Relaxed structures from a DFT study of Sn on Si's site at the Frank partial of interstitial type in Si (Fd-3m)

They can include metastable forms and reference structures, such as a clean host or a free molecule. Learned potentials proposed many of the starting structures, and made any amorphous part.

The defect in the dipole's cell (Si623Sn, charge -2), relaxed in r2SCAN:
624
Lattice="20.0514 -20.3168 -0.0005 20.2121 20.3168 -0.0013 0 0 15.3992" pbc="T T T"
Si 25.35 -12.394 0.019
Si 18.629 -9.755 0.018
Si 14.093 -9.147 0.003
Si 20.881 -9.013 0.038
Si 14.126 -6.756 0.042
Si 25.563 6.767 0.039
Si 18.809 9.02 0.037
Si 25.597 9.159 0.001
Si 21.06 9.765 0.016
Si 14.343 12.399 0.018
Si 25.365 -10.051 0.057
Si 27.651 -9.522 0.101
Si 27.649 -7.141 0.115
Si 20.908 -6.662 0.078
Si 29.914 -6.552 0.124
Si 23.187 -5.979 0.098
Si 16.358 -5.889 0.066
Si 23.23 -3.604 0.138
Si 16.379 -3.51 0.117
Si 11.806 -2.8 0.119
Si 18.653 -2.736 0.127
Si 21.032 2.744 0.126
Si 27.882 2.801 0.111
Si 23.307 3.519 0.115
Si 16.453 3.609 0.138
Si 23.331 5.898 0.064
Si 16.499 5.983 0.098
Si 9.775 6.564 0.13
Si 18.779 6.669 0.077
Si 12.04 7.147 0.117
Si 12.039 9.529 0.1
Si 14.326 10.056 0.056
Si 29.935 -4.151 0.166
Si 25.514 -2.897 0.163
Si 18.705 -0.365 0.191
Si 20.976 0.374 0.189
Si 14.167 2.902 0.167
Si 9.756 4.168 0.176
Si 25.477 -0.477 0.286
Si 14.178 0.484 0.28
Si 11.922 -0.288 0.423
Si 27.731 0.281 0.407
Si 8.31 -1.341 1.472
Si 6.023 -1.139 1.598
Si 33.714 1.153 1.628
Si 31.448 1.442 1.623
Si 19.746 -19.147 1.748
Si 33.772 -1.112 1.694
Si 5.959 1.122 1.655
Si 3.85 1.953 1.738
Si 37.81 1.983 1.729
Si 22.097 18.345 1.73
Si 19.95 19.157 1.749
Si 17.546 -15.99 1.836
Si 6.409 -4.777 1.839
Si 8.524 -3.638 1.84
Si 35.875 -1.944 1.758
Si 33.299 4.815 1.847
Si 22.147 16.001 1.833
Si 24.113 -16.063 1.868
Si 19.743 -15.202 1.853
Si 26.437 -13.252 1.943
Si 13.058 -13.18 1.871
Si 19.738 -12.87 1.897
Si 15.242 -12.213 1.889
Si 21.976 -12.145 1.918
Si 15.251 -9.856 1.926
Si 10.795 -9.563 1.891
Si 17.482 -9.011 1.946
Si 10.869 -7.192 1.886
Si 33.342 -4.753 1.907
Si 35.635 -4.245 1.869
Si 31.173 3.722 1.871
Si 6.358 4.739 1.897
Si 28.822 7.204 1.882
Si 22.21 9.023 1.944
Si 28.895 9.577 1.888
Si 24.441 9.873 1.922
Si 17.717 12.154 1.917
Si 24.455 12.233 1.885
Si 19.954 12.88 1.895
Si 26.64 13.211 1.864
Si 19.95 15.212 1.851
Si 28.737 -10.44 2.029
Si 21.998 -9.809 1.96
Si 24.276 -9.184 1.984
Si 31.001 -7.489 2.035
Si 24.3 -6.821 2.019
Si 17.506 -6.649 1.987
Si 26.582 -6.202 2.043
Si 12.973 -6.011 1.97
Si 19.768 -5.882 2.006
Si 12.975 -3.581 2.034
Si 19.803 -3.52 2.048
Si 15.228 -2.723 2.049
Si 24.458 2.732 2.047
Si 19.882 3.528 2.047
Si 26.714 3.588 2.027
Si 19.921 5.892 2.005
Si 26.718 6.02 1.966
Si 13.108 6.213 2.046
Si 22.184 6.66 1.985
Si 15.39 6.829 2.019
Si 8.69 7.498 2.04
Si 15.416 9.192 1.984
Si 17.693 9.819 1.959
Si 10.953 10.448 2.027
Si 13.259 13.244 1.951
Si 26.62 -3.795 2.078
Si 28.901 -3.146 2.13
Si 22.088 -2.794 2.066
Si 22.103 -0.419 2.126
Si 17.569 0.427 2.123
Si 17.596 2.802 2.066
Si 10.792 3.16 2.135
Si 13.07 3.807 2.082
Si 15.307 -0.331 2.177
Si 24.36 0.341 2.182
Si 28.809 -0.709 2.415
Si 10.883 0.723 2.423
Si 8.835 -0.069 3.333
Si 30.852 0.076 3.375
Si 5.047 -1.934 3.544
Si 32.538 -1.584 3.591
Si 2.892 -1.164 3.646
Si 7.161 1.595 3.574
Si 34.683 1.948 3.568
Si 20.762 -18.344 3.678
Si 36.872 -1.14 3.678
Si 2.848 1.151 3.662
Si 36.832 1.174 3.658
Si 18.952 18.351 3.687
Si 20.823 -16 3.774
Si 23.041 -15.263 3.795
Si 16.454 -15.219 3.769
Si 16.409 -12.896 3.81
Si 23.069 -12.949 3.84
Si 18.626 -12.095 3.827
Si 11.94 -10.218 3.819
Si 9.719 -6.539 3.801
Si 5.203 -4.224 3.754
Si 9.748 -4.153 3.788
Si 32.252 -3.873 3.818
Si 7.444 3.881 3.818
Si 29.931 4.194 3.808
Si 34.497 4.239 3.76
Si 29.964 6.573 3.81
Si 32.092 7.738 3.799
Si 25.597 9.159 3.85
Si 27.749 10.237 3.814
Si 21.068 12.107 3.824
Si 27.81 12.599 3.793
Si 23.285 12.909 3.805
Si 16.625 12.957 3.841
Si 23.245 15.233 3.764
Si 16.654 15.271 3.797
Si 18.873 16.008 3.774
Si 25.35 -12.392 3.869
Si 25.366 -10.049 3.906
Si 18.632 -9.753 3.868
Si 27.652 -9.519 3.95
Si 14.093 -9.146 3.854
Si 20.883 -9.01 3.888
Si 14.126 -6.755 3.893
Si 20.911 -6.659 3.927
Si 23.191 -5.974 3.947
Si 16.357 -5.888 3.916
Si 23.331 5.899 3.914
Si 16.499 5.984 3.948
Si 18.778 6.67 3.926
Si 25.564 6.766 3.887
Si 18.808 9.021 3.887
Si 12.039 9.529 3.949
Si 21.06 9.765 3.865
Si 14.327 10.052 3.909
Si 14.346 12.393 3.875
Si 27.651 -7.137 3.965
Si 29.917 -6.554 3.976
Si 29.937 -4.158 4.019
Si 23.235 -3.599 3.986
Si 16.378 -3.509 3.967
Si 25.522 -2.891 4.012
Si 11.806 -2.8 3.968
Si 18.652 -2.736 3.977
Si 18.701 -0.365 4.043
Si 20.971 0.374 4.042
Si 21.032 2.745 3.976
Si 27.882 2.817 3.965
Si 14.166 2.902 4.016
Si 23.307 3.52 3.964
Si 16.452 3.609 3.988
Si 9.757 4.168 4.025
Si 9.775 6.564 3.98
Si 12.04 7.147 3.967
Si 25.506 -0.472 4.125
Si 14.177 0.484 4.13
Si 11.921 -0.288 4.273
Si 27.765 0.301 4.264
Si 8.311 -1.341 5.321
Si 31.388 1.354 5.338
Si 6.025 -1.139 5.446
Si 33.741 -1.111 5.519
Si 5.96 1.122 5.503
Si 33.678 1.151 5.455
Si 19.761 -19.147 5.605
Si 35.851 -1.944 5.591
Si 3.851 1.954 5.586
Si 37.83 1.986 5.591
Si 22.105 18.343 5.585
Si 19.961 19.157 5.607
Si 24.114 -16.062 5.717
Si 17.552 -15.988 5.688
Si 19.748 -15.2 5.705
Si 13.051 -13.197 5.719
Si 19.74 -12.868 5.747
Si 15.237 -12.221 5.738
Si 10.794 -9.56 5.743
Si 10.868 -7.189 5.737
Si 6.409 -4.777 5.687
Si 33.336 -4.731 5.746
Si 35.633 -4.245 5.718
Si 8.524 -3.637 5.69
Si 31.167 3.653 5.694
Si 6.359 4.74 5.746
Si 33.285 4.791 5.691
Si 28.814 7.219 5.741
Si 28.891 9.587 5.743
Si 24.456 12.233 5.734
Si 19.955 12.878 5.746
Si 26.64 13.212 5.713
Si 19.951 15.21 5.703
Si 22.149 16 5.684
Si 26.438 -13.251 5.793
Si 21.977 -12.144 5.768
Si 15.249 -9.861 5.775
Si 21.999 -9.808 5.81
Si 24.277 -9.183 5.833
Si 17.481 -9.013 5.796
Si 17.506 -6.65 5.837
Si 12.972 -6.01 5.821
Si 26.715 6.026 5.818
Si 22.183 6.661 5.834
Si 22.209 9.024 5.793
Si 15.416 9.19 5.836
Si 17.693 9.818 5.809
Si 24.441 9.873 5.771
Si 17.718 12.153 5.768
Si 13.256 13.26 5.794
Si 28.738 -10.438 5.878
Si 31.002 -7.49 5.886
Si 24.301 -6.82 5.868
Si 26.582 -6.202 5.893
Si 19.768 -5.882 5.855
Si 26.619 -3.795 5.927
Si 12.974 -3.58 5.884
Si 19.804 -3.519 5.897
Si 22.09 -2.793 5.914
Si 15.227 -2.723 5.899
Si 24.459 2.734 5.896
Si 17.595 2.802 5.915
Si 19.881 3.529 5.896
Si 26.711 3.595 5.88
Si 13.07 3.806 5.932
Si 19.92 5.892 5.854
Si 13.108 6.213 5.895
Si 15.391 6.828 5.871
Si 8.691 7.5 5.889
Si 10.954 10.448 5.878
Si 28.899 -3.148 5.978
Si 22.114 -0.418 5.97
Si 15.304 -0.33 6.027
Si 24.377 0.341 6.022
Si 17.564 0.427 5.973
Si 10.792 3.159 5.985
Si 28.806 -0.709 6.266
Si 10.882 0.723 6.273
Si 8.833 -0.069 7.184
Si 30.859 0.076 7.184
Si 5.055 -1.935 7.395
Si 32.538 -1.584 7.437
Si 7.159 1.594 7.424
Si 34.656 1.946 7.401
Si 20.776 -18.343 7.531
Si 2.902 -1.164 7.497
Si 36.85 -1.141 7.515
Si 2.859 1.15 7.513
Si 36.811 1.174 7.496
Si 18.936 18.353 7.53
Si 20.827 -15.999 7.624
Si 23.044 -15.262 7.646
Si 16.449 -15.221 7.617
Si 5.205 -4.226 7.604
Si 9.748 -4.151 7.638
Si 29.941 4.171 7.64
Si 34.491 4.236 7.606
Si 29.969 6.557 7.649
Si 32.092 7.732 7.646
Si 27.808 12.606 7.644
Si 23.247 15.232 7.614
Si 16.653 15.273 7.646
Si 18.872 16.009 7.623
Si 16.407 -12.898 7.659
Si 23.07 -12.948 7.69
Si 25.351 -12.392 7.719
Si 18.624 -12.096 7.676
Si 11.941 -10.222 7.667
Si 18.631 -9.755 7.717
Si 14.093 -9.147 7.703
Si 20.882 -9.011 7.737
Si 14.126 -6.756 7.742
Si 9.718 -6.536 7.651
Si 32.25 -3.872 7.668
Si 7.443 3.881 7.668
Si 25.559 6.77 7.738
Si 18.809 9.02 7.737
Si 25.595 9.162 7.7
Si 21.061 9.764 7.715
Si 27.744 10.246 7.665
Si 21.07 12.105 7.674
Si 14.342 12.401 7.719
Si 23.287 12.908 7.656
Si 16.624 12.958 7.69
Si 25.367 -10.049 7.756
Si 27.652 -9.519 7.799
Si 27.651 -7.138 7.814
Si 20.91 -6.66 7.777
Si 29.916 -6.554 7.826
Si 23.19 -5.975 7.796
Si 16.357 -5.889 7.765
Si 23.234 -3.6 7.835
Si 16.378 -3.51 7.816
Si 11.806 -2.799 7.819
Si 18.652 -2.736 7.825
Si 21.031 2.745 7.824
Si 27.882 2.814 7.813
Si 23.305 3.521 7.813
Si 16.453 3.608 7.838
Si 23.329 5.9 7.763
Si 16.499 5.982 7.798
Si 9.775 6.564 7.83
Si 18.779 6.669 7.776
Si 12.04 7.147 7.817
Si 12.039 9.528 7.799
Si 14.325 10.058 7.757
Si 29.935 -4.157 7.868
Si 25.519 -2.892 7.861
Si 18.702 -0.365 7.888
Si 20.971 0.374 7.884
Si 14.167 2.902 7.866
Si 9.756 4.168 7.875
Si 25.505 -0.473 7.973
Si 14.177 0.484 7.98
Si 11.921 -0.288 8.124
Si 27.762 0.301 8.11
Si 31.393 1.359 9.147
Si 8.312 -1.34 9.174
Si 6.025 -1.139 9.299
Si 33.681 1.153 9.305
Si 19.757 -19.147 9.446
Si 35.848 -1.943 9.44
Si 33.736 -1.11 9.369
Si 5.961 1.122 9.356
Si 3.852 1.953 9.44
Si 37.825 1.985 9.426
Si 22.104 18.343 9.428
Si 19.959 19.157 9.445
Si 17.55 -15.99 9.535
Si 6.409 -4.777 9.54
Si 8.524 -3.637 9.541
Si 31.165 3.652 9.54
Si 33.283 4.789 9.539
Si 22.149 16 9.533
Si 24.114 -16.062 9.568
Si 19.746 -15.201 9.553
Si 26.437 -13.252 9.643
Si 13.051 -13.199 9.568
Si 19.739 -12.869 9.596
Si 15.236 -12.222 9.587
Si 21.976 -12.145 9.618
Si 15.248 -9.862 9.624
Si 10.794 -9.56 9.589
Si 17.48 -9.014 9.645
Si 10.868 -7.19 9.585
Si 33.333 -4.73 9.597
Si 35.631 -4.245 9.567
Si 6.359 4.739 9.596
Si 28.814 7.217 9.577
Si 22.21 9.023 9.644
Si 28.891 9.585 9.585
Si 24.441 9.873 9.623
Si 17.718 12.154 9.616
Si 24.456 12.233 9.585
Si 19.956 12.878 9.594
Si 26.64 13.213 9.566
Si 13.254 13.26 9.643
Si 19.952 15.211 9.551
Si 28.737 -10.44 9.728
Si 21.998 -9.81 9.659
Si 24.275 -9.185 9.683
Si 31 -7.492 9.735
Si 24.298 -6.822 9.718
Si 17.504 -6.652 9.686
Si 26.58 -6.205 9.742
Si 12.973 -6.01 9.67
Si 19.766 -5.884 9.704
Si 12.975 -3.58 9.733
Si 19.801 -3.521 9.746
Si 15.228 -2.723 9.748
Si 24.455 2.733 9.744
Si 19.882 3.528 9.746
Si 26.707 3.595 9.726
Si 19.92 5.892 9.705
Si 26.713 6.026 9.665
Si 13.109 6.213 9.745
Si 22.183 6.661 9.685
Si 15.391 6.828 9.718
Si 8.691 7.498 9.739
Si 15.417 9.19 9.682
Si 17.694 9.818 9.658
Si 10.954 10.446 9.727
Si 26.615 -3.799 9.776
Si 28.893 -3.15 9.825
Si 22.086 -2.795 9.762
Si 22.102 -0.42 9.814
Si 17.569 0.427 9.822
Si 17.596 2.802 9.766
Si 10.792 3.16 9.835
Si 13.07 3.807 9.782
Si 15.307 -0.33 9.877
Si 24.357 0.34 9.861
Si 28.796 -0.71 10.106
Si 10.883 0.724 10.124
Si 8.836 -0.069 11.035
Si 30.855 0.083 10.989
Si 5.047 -1.934 11.246
Si 34.672 1.941 11.249
Si 32.527 -1.583 11.285
Si 2.892 -1.164 11.347
Si 36.825 1.174 11.339
Si 7.161 1.595 11.275
Si 20.763 -18.344 11.38
Si 36.867 -1.141 11.354
Si 2.849 1.151 11.363
Si 18.949 18.351 11.374
Si 20.823 -16.001 11.474
Si 23.041 -15.264 11.496
Si 16.45 -15.223 11.465
Si 23.068 -12.95 11.54
Si 16.407 -12.899 11.507
Si 18.623 -12.098 11.525
Si 11.94 -10.22 11.514
Si 9.719 -6.539 11.501
Si 5.203 -4.224 11.455
Si 9.749 -4.153 11.489
Si 32.243 -3.872 11.518
Si 7.444 3.881 11.518
Si 29.928 4.187 11.478
Si 34.493 4.232 11.452
Si 29.962 6.567 11.49
Si 32.09 7.736 11.493
Si 27.749 10.237 11.515
Si 21.069 12.107 11.524
Si 27.81 12.599 11.495
Si 23.286 12.909 11.506
Si 16.625 12.958 11.538
Si 23.246 15.233 11.464
Si 16.654 15.272 11.494
Si 18.873 16.009 11.471
Si 25.349 -12.395 11.568
Si 25.364 -10.052 11.606
Si 18.629 -9.756 11.566
Si 27.65 -9.523 11.649
Si 14.093 -9.147 11.552
Si 20.88 -9.013 11.587
Si 14.126 -6.755 11.591
Si 20.907 -6.663 11.626
Si 23.186 -5.98 11.646
Si 16.357 -5.888 11.615
Si 23.331 5.899 11.614
Si 16.499 5.983 11.647
Si 18.779 6.669 11.626
Si 25.563 6.768 11.588
Si 18.809 9.02 11.587
Si 25.597 9.16 11.55
Si 12.039 9.528 11.649
Si 21.06 9.765 11.566
Si 14.327 10.053 11.604
Si 14.345 12.394 11.563
Si 27.646 -7.143 11.664
Si 29.913 -6.561 11.673
Si 29.928 -4.166 11.711
Si 23.227 -3.605 11.684
Si 16.379 -3.51 11.666
Si 25.511 -2.9 11.709
Si 11.806 -2.8 11.668
Si 18.653 -2.736 11.676
Si 18.704 -0.365 11.74
Si 20.975 0.373 11.737
Si 21.032 2.744 11.675
Si 27.874 2.818 11.66
Si 14.167 2.902 11.716
Si 23.307 3.52 11.664
Si 16.453 3.609 11.688
Si 9.757 4.168 11.725
Si 9.775 6.564 11.68
Si 12.04 7.147 11.667
Si 25.472 -0.48 11.807
Si 14.178 0.483 11.83
Si 27.71 0.3 11.922
Si 11.922 -0.288 11.973
Si 31.414 1.436 12.883
Si 8.31 -1.342 13.022
Si 6.023 -1.139 13.148
Si 33.676 1.145 13.141
Si 33.754 -1.119 13.205
Si 5.959 1.122 13.204
Si 19.749 -19.147 13.301
Si 35.865 -1.944 13.274
Si 3.849 1.953 13.288
Si 37.813 1.982 13.283
Si 22.098 18.344 13.281
Si 19.951 19.157 13.3
Si 24.113 -16.063 13.418
Si 17.545 -15.992 13.386
Si 19.742 -15.204 13.403
Si 13.055 -13.185 13.414
Si 19.736 -12.872 13.446
Si 15.24 -12.216 13.435
Si 10.795 -9.563 13.44
Si 10.869 -7.192 13.435
Si 6.409 -4.777 13.388
Si 33.339 -4.748 13.435
Si 35.633 -4.244 13.414
Si 8.524 -3.638 13.39
Si 31.174 3.692 13.369
Si 6.358 4.739 13.446
Si 33.292 4.808 13.381
Si 28.821 7.206 13.435
Si 28.895 9.577 13.439
Si 24.456 12.233 13.435
Si 19.954 12.88 13.445
Si 26.64 13.211 13.415
Si 19.95 15.212 13.402
Si 22.147 16.001 13.383
Si 26.437 -13.252 13.493
Si 21.973 -12.149 13.468
Si 15.25 -9.858 13.474
Si 21.993 -9.815 13.509
Si 24.269 -9.193 13.533
Si 17.482 -9.012 13.495
Si 17.505 -6.65 13.536
Si 12.973 -6.011 13.52
Si 26.716 6.023 13.517
Si 22.184 6.66 13.535
Si 22.21 9.023 13.494
Si 15.416 9.191 13.533
Si 17.693 9.818 13.509
Si 24.442 9.873 13.472
Si 17.717 12.154 13.467
Si 13.258 13.247 13.485
Si 28.737 -10.439 13.578
Si 31.001 -7.49 13.585
Si 24.287 -6.834 13.568
Si 26.566 -6.223 13.593
Si 19.768 -5.883 13.555
Si 26.594 -3.825 13.625
Si 12.975 -3.581 13.583
Si 19.803 -3.52 13.597
Si 22.089 -2.794 13.614
Si 15.228 -2.723 13.598
Si 24.458 2.733 13.596
Si 17.596 2.802 13.615
Si 19.882 3.528 13.596
Si 26.711 3.593 13.581
Si 13.07 3.806 13.631
Si 19.921 5.892 13.554
Si 13.109 6.213 13.595
Si 15.39 6.829 13.569
Si 8.69 7.499 13.589
Si 10.953 10.447 13.578
Si 28.864 -3.184 13.665
Si 22.11 -0.419 13.67
Si 15.307 -0.331 13.727
Si 24.371 0.34 13.721
Si 17.569 0.427 13.673
Si 10.792 3.16 13.685
Si 28.625 -0.776 13.894
Si 10.882 0.723 13.973
Si 8.834 -0.069 14.884
Sn 30.817 0.081 14.914
Si 5.048 -1.935 15.094
Si 7.159 1.595 15.124
Si 34.636 1.951 15.096
Si 20.765 -18.345 15.229
Si 32.658 -1.683 15.157
Si 2.894 -1.164 15.196
Si 36.843 -1.141 15.212
Si 2.85 1.151 15.212
Si 36.794 1.175 15.193
Si 18.932 18.357 15.228
Si 20.823 -16.001 15.323
Si 23.041 -15.264 15.345
Si 16.445 -15.222 15.316
Si 5.203 -4.225 15.304
Si 9.749 -4.153 15.338
Si 29.952 4.154 15.339
Si 34.483 4.242 15.303
Si 29.974 6.545 15.348
Si 32.094 7.731 15.345
Si 27.81 12.6 15.344
Si 23.245 15.233 15.314
Si 16.652 15.274 15.344
Si 18.87 16.012 15.322
Si 23.068 -12.95 15.39
Si 16.405 -12.898 15.358
Si 18.622 -12.097 15.375
Si 11.94 -10.223 15.366
Si 9.719 -6.539 15.35
Si 32.261 -3.933 15.371
Si 7.443 3.881 15.368
Si 27.749 10.237 15.364
Si 21.069 12.106 15.373
Si 23.286 12.909 15.355
Si 16.623 12.959 15.389
